Relaxed structures from a DFT study of SiPh(OMe)3 adsorbed on Si0.5Ge0.5(100)-(2×1), with one H on each dimer atom

They can include metastable forms and reference structures, such as a clean host or a free molecule. Learned potentials proposed many of the starting structures, and made any amorphous part.

A slab (C9Ge56H62O3Si57), relaxed in r2SCAN+rVV10 with the first 64 atoms held:
187
Lattice="15.6507 0 0 0 15.6507 0 0 0 35" pbc="T T F"
H 3.106 1.932 5.044
H 12.511 1.949 5.015
H 0.802 1.977 5.049
H 4.72 1.985 5.044
H 7.021 1.953 5.046
H 8.6 1.961 5.017
H 10.97 1.971 5.021
H 14.876 1.952 5.017
H 0.786 5.855 5
H 3.148 5.877 5.029
H 4.722 5.863 5.037
H 7.016 5.871 5.036
H 8.607 5.855 5.006
H 10.966 5.875 5.018
H 12.543 5.861 5.042
H 14.841 5.87 5.036
H 0.775 9.786 5.017
H 3.144 9.796 5.021
H 4.685 9.774 5.015
H 7.051 9.777 5.017
H 8.627 9.803 5.049
H 10.931 9.757 5.044
H 12.545 9.81 5.044
H 14.847 9.778 5.046
H 0.782 13.68 5.006
H 3.14 13.701 5.018
H 4.718 13.687 5.042
H 7.015 13.696 5.036
H 8.612 13.68 5
H 10.973 13.703 5.029
H 12.547 13.688 5.037
H 14.841 13.697 5.036
Si 1.956 1.956 5.959
Si 5.869 1.956 5.959
Ge 9.782 1.956 5.959
Ge 13.694 1.956 5.959
Ge 1.956 5.869 5.959
Si 5.869 5.869 5.959
Ge 9.782 5.869 5.959
Si 13.694 5.869 5.959
Ge 1.956 9.782 5.959
Ge 5.869 9.782 5.959
Si 9.782 9.782 5.959
Si 13.694 9.782 5.959
Ge 1.956 13.694 5.959
Si 5.869 13.694 5.959
Ge 9.782 13.694 5.959
Si 13.694 13.694 5.959
Ge 1.956 0 7.343
Si 5.869 0 7.343
Si 9.782 0 7.343
Si 13.694 0 7.343
Si 1.956 3.913 7.343
Ge 5.869 3.913 7.343
Ge 9.782 3.913 7.343
Ge 13.694 3.913 7.343
Si 1.956 7.825 7.343
Si 5.869 7.825 7.343
Ge 9.782 7.825 7.343
Si 13.694 7.825 7.343
Ge 1.956 11.738 7.343
Ge 5.869 11.738 7.343
Si 9.782 11.738 7.343
Ge 13.694 11.738 7.343
Ge 7.826 0.001 8.722
Ge 0.024 3.92 8.742
Si 11.74 3.941 8.718
Si 3.892 3.965 8.703
Ge 0 7.824 8.721
Si 3.914 7.767 8.675
Si 11.764 7.792 8.692
Ge 7.851 11.743 8.743
Si 3.914 11.763 8.712
Si 11.717 11.786 8.705
Si 3.94 15.618 8.685
Si 11.739 15.595 8.676
Ge 7.822 3.956 8.79
Ge 7.795 7.79 8.763
Ge 15.646 11.781 8.786
Ge 15.62 15.618 8.76
Ge 11.76 1.936 9.988
Ge 3.938 1.954 9.982
Ge 3.934 9.759 9.984
Ge 11.759 9.778 9.992
Si 7.806 1.96 10.063
Si 15.627 1.953 10.057
Si 3.942 5.875 10.139
Si 7.806 9.776 10.06
Si 15.631 9.786 10.056
Si 11.768 13.699 10.132
Si 7.795 5.881 10.238
Ge 11.752 5.874 10.181
Ge 15.638 5.876 10.223
Ge 3.929 13.698 10.164
Ge 7.815 13.701 10.221
Si 15.618 13.708 10.229
Ge 1.95 1.927 11.358
Si 5.874 1.933 11.355
Ge 9.775 1.956 11.372
Si 13.699 1.968 11.36
Ge 9.772 9.745 11.376
Ge 1.948 9.777 11.364
Si 5.873 9.793 11.354
Si 13.705 9.762 11.352
Ge 2.012 5.874 11.615
Si 5.847 5.898 11.587
Si 13.687 5.87 11.647
Ge 1.933 13.728 11.635
Si 5.856 13.691 11.633
Ge 9.842 13.695 11.61
Si 13.672 13.726 11.579
Ge 9.754 5.907 11.661
Si 5.866 0.099 12.836
Si 13.709 0.123 12.825
Si 13.676 3.801 12.845
Si 13.698 7.939 12.841
Si 5.885 7.954 12.823
Si 5.849 11.629 12.834
Ge 13.672 11.642 12.844
Si 1.94 0.123 12.911
Ge 9.787 0.101 12.943
Ge 1.978 3.792 12.919
Ge 5.841 3.809 12.853
Ge 1.954 7.934 12.95
Si 9.763 7.951 12.949
Ge 1.98 11.637 12.933
Ge 9.806 11.623 12.925
Ge 9.805 3.807 12.957
Ge 3.925 0.716 14.12
Si 7.77 0.669 14.1
Si 15.628 0.698 14.071
Si 3.929 3.159 14.134
Si 11.803 3.209 14.132
Ge 15.603 3.151 14.117
Si 7.787 8.548 14.088
Si 15.595 8.529 14.113
Ge 3.982 8.592 14.146
Ge 11.763 8.554 14.129
Si 3.971 11.035 14.112
Ge 7.771 10.997 14.119
Si 11.764 10.996 14.13
Ge 11.808 0.763 14.153
Ge 7.79 3.109 14.158
Ge 15.626 10.977 14.16
H 7.719 0.137 15.494
H 3.965 0.151 15.549
H 15.582 0.166 15.466
H 3.967 3.681 15.532
H 11.863 3.747 15.523
H 8.637 5.854 15.45
H 15.548 7.998 15.508
H 7.691 8.059 15.49
H 11.817 11.534 15.521
H 4.016 11.579 15.501
H 11.867 0.21 15.586
H 7.702 3.579 15.619
H 15.577 3.675 15.559
H 4.044 8.048 15.583
H 11.85 8.006 15.553
H 7.727 11.524 15.564
H 15.576 11.508 15.602
H 9.806 4.924 16.405
C 9.078 5.742 16.443
H 9.963 9.741 16.712
O 9.695 6.968 16.789
H 8.285 5.485 17.151
H 15.41 5.964 17.267
H 13.497 7.519 17.328
C 14.447 5.621 17.629
C 13.367 6.494 17.66
C 10.254 9.788 17.766
H 10.782 10.724 17.948
H 15.137 3.627 18.041
C 14.294 4.308 18.063
C 12.115 6.073 18.126
Si 10.626 7.17 18.111
O 11.131 8.717 18.092
H 9.347 9.762 18.378
C 13.061 3.87 18.528
C 11.983 4.747 18.56
H 12.94 2.848 18.868
H 11.025 4.397 18.933
O 9.657 6.822 19.381
C 10.092 6.918 20.73
H 10.985 6.308 20.904
H 10.319 7.954 20.995
H 9.288 6.557 21.37

A slab (C9Ge56H62O3Si57), relaxed in r2SCAN+rVV10 with the first 64 atoms held:
187
Lattice="15.6507 0 0 0 15.6507 0 0 0 35" pbc="T T F"
H 3.106 1.932 5.044
H 12.511 1.949 5.015
H 0.802 1.977 5.049
H 4.72 1.985 5.044
H 7.021 1.953 5.046
H 8.6 1.961 5.017
H 10.97 1.971 5.021
H 14.876 1.952 5.017
H 0.786 5.855 5
H 3.148 5.877 5.029
H 4.722 5.863 5.037
H 7.016 5.871 5.036
H 8.607 5.855 5.006
H 10.966 5.875 5.018
H 12.543 5.861 5.042
H 14.841 5.87 5.036
H 0.775 9.786 5.017
H 3.144 9.796 5.021
H 4.685 9.774 5.015
H 7.051 9.777 5.017
H 8.627 9.803 5.049
H 10.931 9.757 5.044
H 12.545 9.81 5.044
H 14.847 9.778 5.046
H 0.782 13.68 5.006
H 3.14 13.701 5.018
H 4.718 13.687 5.042
H 7.015 13.696 5.036
H 8.612 13.68 5
H 10.973 13.703 5.029
H 12.547 13.688 5.037
H 14.841 13.697 5.036
Si 1.956 1.956 5.959
Si 5.869 1.956 5.959
Ge 9.782 1.956 5.959
Ge 13.694 1.956 5.959
Ge 1.956 5.869 5.959
Si 5.869 5.869 5.959
Ge 9.782 5.869 5.959
Si 13.694 5.869 5.959
Ge 1.956 9.782 5.959
Ge 5.869 9.782 5.959
Si 9.782 9.782 5.959
Si 13.694 9.782 5.959
Ge 1.956 13.694 5.959
Si 5.869 13.694 5.959
Ge 9.782 13.694 5.959
Si 13.694 13.694 5.959
Ge 1.956 0 7.343
Si 5.869 0 7.343
Si 9.782 0 7.343
Si 13.694 0 7.343
Si 1.956 3.913 7.343
Ge 5.869 3.913 7.343
Ge 9.782 3.913 7.343
Ge 13.694 3.913 7.343
Si 1.956 7.825 7.343
Si 5.869 7.825 7.343
Ge 9.782 7.825 7.343
Si 13.694 7.825 7.343
Ge 1.956 11.738 7.343
Ge 5.869 11.738 7.343
Si 9.782 11.738 7.343
Ge 13.694 11.738 7.343
Ge 7.826 0.001 8.722
Ge 0.024 3.92 8.742
Si 11.74 3.941 8.718
Si 3.892 3.964 8.703
Ge 0 7.824 8.721
Si 3.914 7.767 8.675
Si 11.764 7.792 8.692
Ge 7.851 11.742 8.743
Si 3.914 11.762 8.712
Si 11.717 11.786 8.705
Si 3.939 15.618 8.685
Si 11.739 15.595 8.676
Ge 7.822 3.956 8.79
Ge 7.795 7.79 8.763
Ge 15.646 11.781 8.786
Ge 15.619 15.618 8.76
Ge 11.76 1.936 9.989
Ge 3.937 1.954 9.981
Ge 3.934 9.759 9.984
Ge 11.759 9.778 9.992
Si 7.806 1.96 10.063
Si 15.627 1.953 10.057
Si 3.942 5.874 10.139
Si 7.806 9.776 10.06
Si 15.631 9.785 10.056
Si 11.768 13.699 10.132
Si 7.795 5.881 10.238
Ge 11.752 5.874 10.182
Ge 15.637 5.876 10.224
Ge 3.928 13.698 10.164
Ge 7.814 13.701 10.221
Si 15.618 13.708 10.229
Ge 1.95 1.926 11.358
Si 5.873 1.932 11.354
Ge 9.775 1.956 11.372
Si 13.699 1.968 11.361
Ge 9.773 9.744 11.376
Ge 1.948 9.777 11.364
Si 5.873 9.792 11.354
Si 13.705 9.762 11.353
Ge 2.012 5.874 11.616
Si 5.847 5.898 11.588
Si 13.686 5.87 11.647
Ge 1.933 13.728 11.636
Si 5.855 13.691 11.632
Ge 9.842 13.695 11.609
Si 13.671 13.725 11.58
Ge 9.754 5.906 11.662
Si 5.865 0.099 12.835
Si 13.709 0.123 12.825
Si 13.676 3.801 12.846
Si 13.697 7.939 12.842
Si 5.885 7.954 12.823
Si 5.848 11.629 12.833
Ge 13.672 11.642 12.845
Si 1.94 0.122 12.911
Ge 9.787 0.1 12.942
Ge 1.978 3.792 12.92
Ge 5.841 3.808 12.852
Si 9.763 7.951 12.95
Ge 1.98 11.636 12.933
Ge 9.806 11.623 12.925
Ge 9.804 3.806 12.957
Ge 1.954 7.933 12.95
Ge 3.925 0.715 14.12
Si 7.769 0.667 14.098
Si 15.627 0.698 14.072
Si 3.928 3.159 14.134
Si 11.803 3.209 14.132
Ge 15.603 3.151 14.118
Si 7.787 8.549 14.088
Si 15.595 8.528 14.114
Ge 3.982 8.591 14.147
Ge 11.763 8.553 14.131
Si 3.971 11.035 14.112
Ge 7.771 10.998 14.118
Si 11.764 10.996 14.13
Ge 11.808 0.763 14.153
Ge 7.789 3.107 14.157
Ge 15.625 10.976 14.161
H 8.62 5.854 15.428
H 7.719 0.136 15.493
H 3.965 0.15 15.549
H 15.582 0.165 15.466
H 3.967 3.681 15.532
H 11.861 3.748 15.524
H 15.547 7.995 15.509
H 7.689 8.063 15.491
H 11.816 11.534 15.521
H 4.016 11.579 15.502
H 11.867 0.21 15.587
H 7.697 3.573 15.618
H 15.578 3.674 15.56
H 4.043 8.048 15.583
H 11.851 8.007 15.555
H 7.727 11.525 15.563
H 15.576 11.508 15.603
H 9.775 4.909 16.385
C 9.056 5.735 16.423
H 9.981 9.718 16.727
O 9.685 6.952 16.776
H 8.257 5.483 17.126
H 15.377 5.873 17.288
H 13.479 7.448 17.342
C 14.408 5.54 17.644
C 13.337 6.424 17.672
C 10.277 9.76 17.78
H 10.823 10.685 17.959
H 15.077 3.541 18.058
C 14.24 4.229 18.076
C 12.079 6.015 18.13
Si 10.605 7.132 18.109
O 11.133 8.671 18.105
H 9.372 9.752 18.396
C 12.999 3.802 18.534
C 11.93 4.69 18.56
H 12.866 2.781 18.87
H 10.966 4.349 18.927
O 9.619 6.789 19.366
C 10.041 6.865 20.721
H 10.925 6.245 20.898
H 10.276 7.896 20.999
H 9.227 6.507 21.349

A slab (C9Ge56H62O3Si57), relaxed in r2SCAN+rVV10 with the first 64 atoms held:
187
Lattice="15.6507 0 0 0 15.6507 0 0 0 35" pbc="T T F"
H 3.106 1.932 5.044
H 12.511 1.949 5.015
H 0.802 1.977 5.049
H 4.72 1.985 5.044
H 7.021 1.953 5.046
H 8.6 1.961 5.017
H 10.97 1.971 5.021
H 14.876 1.952 5.017
H 0.786 5.855 5
H 3.148 5.877 5.029
H 4.722 5.863 5.037
H 7.016 5.871 5.036
H 8.607 5.855 5.006
H 10.966 5.875 5.018
H 12.543 5.861 5.042
H 14.841 5.87 5.036
H 0.775 9.786 5.017
H 3.144 9.796 5.021
H 4.685 9.774 5.015
H 7.051 9.777 5.017
H 8.627 9.803 5.049
H 10.931 9.757 5.044
H 12.545 9.81 5.044
H 14.847 9.778 5.046
H 0.782 13.68 5.006
H 3.14 13.701 5.018
H 4.718 13.687 5.042
H 7.015 13.696 5.036
H 8.612 13.68 5
H 10.973 13.703 5.029
H 12.547 13.688 5.037
H 14.841 13.697 5.036
Si 1.956 1.956 5.959
Si 5.869 1.956 5.959
Ge 9.782 1.956 5.959
Ge 13.694 1.956 5.959
Ge 1.956 5.869 5.959
Si 5.869 5.869 5.959
Ge 9.782 5.869 5.959
Si 13.694 5.869 5.959
Ge 1.956 9.782 5.959
Ge 5.869 9.782 5.959
Si 9.782 9.782 5.959
Si 13.694 9.782 5.959
Ge 1.956 13.694 5.959
Si 5.869 13.694 5.959
Ge 9.782 13.694 5.959
Si 13.694 13.694 5.959
Ge 1.956 0 7.343
Si 5.869 0 7.343
Si 9.782 0 7.343
Si 13.694 0 7.343
Si 1.956 3.913 7.343
Ge 5.869 3.913 7.343
Ge 9.782 3.913 7.343
Ge 13.694 3.913 7.343
Si 1.956 7.825 7.343
Si 5.869 7.825 7.343
Ge 9.782 7.825 7.343
Si 13.694 7.825 7.343
Ge 1.956 11.738 7.343
Ge 5.869 11.738 7.343
Si 9.782 11.738 7.343
Ge 13.694 11.738 7.343
Ge 7.826 -0.001 8.72
Ge 0.025 3.92 8.744
Si 11.74 3.94 8.715
Si 3.891 3.964 8.706
Ge 0 7.823 8.724
Si 3.913 7.765 8.678
Si 11.766 7.792 8.69
Ge 7.85 11.743 8.741
Si 3.915 11.763 8.715
Si 11.716 11.79 8.701
Si 3.94 15.621 8.689
Si 11.739 15.595 8.675
Ge 7.821 3.954 8.787
Ge 7.795 7.79 8.761
Ge 15.646 11.78 8.786
Ge 15.62 15.62 8.762
Ge 11.762 1.937 9.985
Ge 3.936 1.956 9.991
Ge 3.934 9.758 9.986
Ge 11.758 9.782 9.983
Si 7.806 1.958 10.058
Si 15.633 1.955 10.06
Si 3.936 5.872 10.144
Si 7.801 9.776 10.056
Si 15.627 9.785 10.059
Si 11.762 13.7 10.132
Si 7.791 5.88 10.233
Ge 11.759 5.872 10.174
Ge 15.642 5.875 10.23
Ge 3.933 13.699 10.168
Ge 7.814 13.7 10.22
Si 15.617 13.707 10.228
Ge 1.95 1.935 11.375
Si 5.88 1.933 11.355
Ge 9.776 1.951 11.364
Si 13.701 1.972 11.357
Ge 1.947 9.779 11.365
Si 5.873 9.789 11.358
Ge 9.771 9.753 11.362
Si 13.696 9.766 11.351
Ge 2.01 5.868 11.635
Si 5.844 5.894 11.586
Ge 9.758 5.902 11.64
Si 13.689 5.864 11.649
Ge 1.934 13.731 11.633
Si 5.864 13.691 11.64
Ge 9.837 13.697 11.614
Si 13.666 13.724 11.573
Si 5.875 0.103 12.84
Si 13.707 0.123 12.81
Si 5.879 7.947 12.826
Si 13.69 7.939 12.835
Si 5.851 11.624 12.838
Ge 13.661 11.646 12.846
Si 1.94 0.119 12.915
Ge 9.781 0.105 12.947
Ge 5.844 3.808 12.852
Ge 9.809 3.808 12.935
Si 13.688 3.796 12.854
Si 9.762 7.948 12.916
Ge 1.981 11.641 12.93
Ge 9.798 11.619 12.926
Ge 1.978 3.79 12.959
Ge 1.951 7.94 12.957
Ge 3.931 0.708 14.119
Si 7.772 0.695 14.113
Si 15.619 0.679 14.069
Ge 11.811 0.76 14.143
Si 3.944 3.149 14.147
Si 11.799 3.204 14.116
Si 7.796 8.521 14.075
Ge 11.749 8.547 14.121
Si 15.58 8.548 14.103
Si 3.97 11.036 14.113
Ge 7.77 10.975 14.126
Si 11.753 10.991 14.134
Ge 7.803 3.143 14.159
Ge 15.6 3.133 14.156
Ge 3.983 8.593 14.157
Ge 15.621 10.991 14.151
H 15.543 0.102 15.44
H 1.717 6.304 15.392
H 3.985 0.127 15.542
H 7.724 0.16 15.506
H 4.029 3.651 15.543
H 11.837 3.741 15.509
H 7.749 7.985 15.469
H 15.487 8.032 15.499
H 11.796 11.514 15.531
H 4.013 11.584 15.501
H 11.876 0.212 15.579
H 15.55 3.637 15.607
H 7.763 3.669 15.603
H 11.795 7.983 15.55
H 4.061 8.05 15.59
H 7.73 11.5 15.571
H 15.572 11.517 15.596
C 1.798 6.311 16.483
H 5.81 5.281 16.706
O 3.024 5.704 16.842
H 1.768 7.346 16.83
H 0.933 5.774 16.889
H 1.879 0.063 17.324
H 3.476 1.939 17.39
C 1.563 1.028 17.705
C 2.46 2.087 17.738
C 5.847 5.052 17.775
H 6.762 4.5 17.99
H 15.208 0.379 18.125
O 4.743 4.234 18.149
C 0.259 1.204 18.157
C 2.075 3.342 18.228
Si 3.218 4.796 18.181
H 5.856 5.991 18.336
C 15.509 2.439 18.652
C 0.761 3.495 18.69
H 14.496 2.577 19.011
H 0.441 4.454 19.088
O 2.917 5.792 19.441
C 3.017 5.369 20.793
H 2.375 4.504 20.988
H 4.048 5.102 21.045
H 2.701 6.194 21.43

A slab (C9Ge56H62O3Si57), relaxed in r2SCAN+rVV10 with the first 64 atoms held:
187
Lattice="15.6507 0 0 0 15.6507 0 0 0 35" pbc="T T F"
H 3.106 1.932 5.044
H 12.511 1.949 5.015
H 0.802 1.977 5.049
H 4.72 1.985 5.044
H 7.021 1.953 5.046
H 8.6 1.961 5.017
H 10.97 1.971 5.021
H 14.876 1.952 5.017
H 0.786 5.855 5
H 3.148 5.877 5.029
H 4.722 5.863 5.037
H 7.016 5.871 5.036
H 8.607 5.855 5.006
H 10.966 5.875 5.018
H 12.543 5.861 5.042
H 14.841 5.87 5.036
H 0.775 9.786 5.017
H 3.144 9.796 5.021
H 4.685 9.774 5.015
H 7.051 9.777 5.017
H 8.627 9.803 5.049
H 10.931 9.757 5.044
H 12.545 9.81 5.044
H 14.847 9.778 5.046
H 0.782 13.68 5.006
H 3.14 13.701 5.018
H 4.718 13.687 5.042
H 7.015 13.696 5.036
H 8.612 13.68 5
H 10.973 13.703 5.029
H 12.547 13.688 5.037
H 14.841 13.697 5.036
Si 1.956 1.956 5.959
Si 5.869 1.956 5.959
Ge 9.782 1.956 5.959
Ge 13.694 1.956 5.959
Ge 1.956 5.869 5.959
Si 5.869 5.869 5.959
Ge 9.782 5.869 5.959
Si 13.694 5.869 5.959
Ge 1.956 9.782 5.959
Ge 5.869 9.782 5.959
Si 9.782 9.782 5.959
Si 13.694 9.782 5.959
Ge 1.956 13.694 5.959
Si 5.869 13.694 5.959
Ge 9.782 13.694 5.959
Si 13.694 13.694 5.959
Ge 1.956 0 7.343
Si 5.869 0 7.343
Si 9.782 0 7.343
Si 13.694 0 7.343
Si 1.956 3.913 7.343
Ge 5.869 3.913 7.343
Ge 9.782 3.913 7.343
Ge 13.694 3.913 7.343
Si 1.956 7.825 7.343
Si 5.869 7.825 7.343
Ge 9.782 7.825 7.343
Si 13.694 7.825 7.343
Ge 1.956 11.738 7.343
Ge 5.869 11.738 7.343
Si 9.782 11.738 7.343
Ge 13.694 11.738 7.343
Ge 7.826 -0.001 8.72
Ge 0.025 3.921 8.744
Si 11.741 3.939 8.716
Si 3.891 3.965 8.706
Ge 0.001 7.825 8.724
Si 3.913 7.768 8.678
Si 11.765 7.793 8.688
Ge 7.851 11.743 8.74
Si 3.915 11.762 8.716
Si 11.716 11.79 8.701
Si 3.94 15.619 8.689
Si 11.739 15.595 8.675
Ge 7.821 3.955 8.788
Ge 7.795 7.79 8.761
Ge 15.646 11.777 8.788
Ge 15.62 15.617 8.761
Ge 11.761 1.935 9.987
Ge 3.938 1.956 9.988
Ge 3.931 9.759 9.99
Ge 11.758 9.781 9.98
Si 7.806 1.959 10.059
Si 15.629 1.953 10.057
Si 3.938 5.875 10.142
Si 7.803 9.777 10.055
Si 15.632 9.783 10.065
Si 11.763 13.702 10.133
Si 7.791 5.88 10.234
Ge 11.758 5.873 10.172
Ge 15.643 5.876 10.229
Ge 3.932 13.699 10.169
Ge 7.816 13.7 10.219
Si 15.616 13.705 10.228
Si 13.694 9.763 11.348
Ge 1.949 1.93 11.365
Si 5.878 1.932 11.357
Ge 9.775 1.953 11.366
Si 13.701 1.967 11.359
Ge 1.949 9.774 11.379
Si 5.874 9.79 11.355
Ge 9.773 9.755 11.362
Ge 2.014 5.877 11.632
Si 5.843 5.898 11.587
Ge 9.759 5.905 11.64
Si 13.687 5.871 11.644
Ge 1.931 13.724 11.634
Si 5.865 13.69 11.638
Ge 9.837 13.697 11.615
Si 13.666 13.724 11.576
Si 5.878 0.101 12.84
Si 13.708 0.121 12.823
Si 13.679 3.801 12.842
Si 13.696 7.94 12.837
Si 5.881 7.951 12.825
Si 5.852 11.624 12.837
Ge 13.662 11.642 12.838
Si 1.938 0.117 12.908
Ge 9.781 0.107 12.947
Ge 1.981 3.79 12.939
Ge 5.845 3.81 12.854
Ge 9.806 3.811 12.937
Si 9.765 7.951 12.916
Ge 1.974 11.641 12.943
Ge 9.8 11.619 12.928
Ge 1.954 7.935 12.977
Ge 3.928 0.696 14.113
Si 7.773 0.696 14.115
Si 15.626 0.691 14.073
Ge 11.807 0.763 14.148
Si 3.94 3.133 14.134
Ge 15.597 3.145 14.129
Si 11.798 3.207 14.116
Si 7.798 8.524 14.074
Ge 11.753 8.548 14.12
Si 15.584 8.55 14.109
Si 3.972 11.04 14.114
Ge 7.77 10.977 14.125
Si 11.758 10.992 14.133
Ge 7.802 3.145 14.164
Ge 3.988 8.598 14.162
Ge 15.61 10.991 14.157
H 2.683 5.752 15.375
H 3.966 0.135 15.543
H 7.724 0.158 15.507
H 15.579 0.154 15.466
H 4.003 3.617 15.543
H 11.843 3.75 15.507
H 7.751 7.989 15.467
H 15.491 8.043 15.499
H 11.803 11.515 15.53
H 4.034 11.586 15.503
H 11.868 0.218 15.584
H 7.752 3.674 15.607
H 15.545 3.659 15.579
H 11.791 7.982 15.55
H 4.085 8.071 15.598
H 7.729 11.502 15.569
H 15.523 11.525 15.591
C 2.478 5.758 16.449
H 14.464 6.019 16.471
H 1.824 4.912 16.683
O 1.87 6.997 16.769
H 3.421 5.636 16.989
H 13.88 7.51 17.239
H 2.647 9.621 17.247
C 14.217 6.487 17.43
H 2.341 12.058 17.455
C 1.748 10.012 17.715
C 1.579 11.385 17.832
H 13.404 5.927 17.894
Si 1.072 7.294 18.155
C 0.778 9.122 18.197
O 15.329 6.457 18.311
C 0.429 11.898 18.424
H 0.295 12.969 18.51
C 15.278 9.658 18.787
C 15.101 11.033 18.897
H 14.512 8.992 19.173
O 2.02 6.767 19.369
H 14.202 11.428 19.355
C 1.606 6.75 20.727
H 0.752 6.082 20.866
H 1.331 7.754 21.067
H 2.441 6.394 21.329

The free adsorbate (C9H14O3Si), relaxed in r2SCAN+rVV10:
27
C9H14O3Si
Si -0.664 0.671 -0.181
C 0.68 -1.757 0.332
C 1.766 -2.623 0.353
C 3.013 -2.18 -0.07
C 3.17 -0.871 -0.512
C 2.082 -0.009 -0.535
C 0.817 -0.436 -0.114
H -0.288 -2.11 0.674
H 1.641 -3.642 0.701
H 3.862 -2.853 -0.053
H 4.143 -0.524 -0.839
H 2.212 1.012 -0.876
C -1.249 0.442 2.428
O -1.664 0.349 1.074
H -0.37 -0.181 2.62
H -1.009 1.476 2.695
H -2.069 0.098 3.058
C -0.965 3.323 -0.378
O -0.113 2.2 -0.186
H -0.372 4.224 -0.228
H -1.792 3.32 0.338
H -1.376 3.326 -1.39
C -2.321 -0.704 -1.787
O -1.577 0.474 -1.516
H -1.656 -1.558 -1.946
H -3.006 -0.933 -0.966
H -2.897 -0.537 -2.696
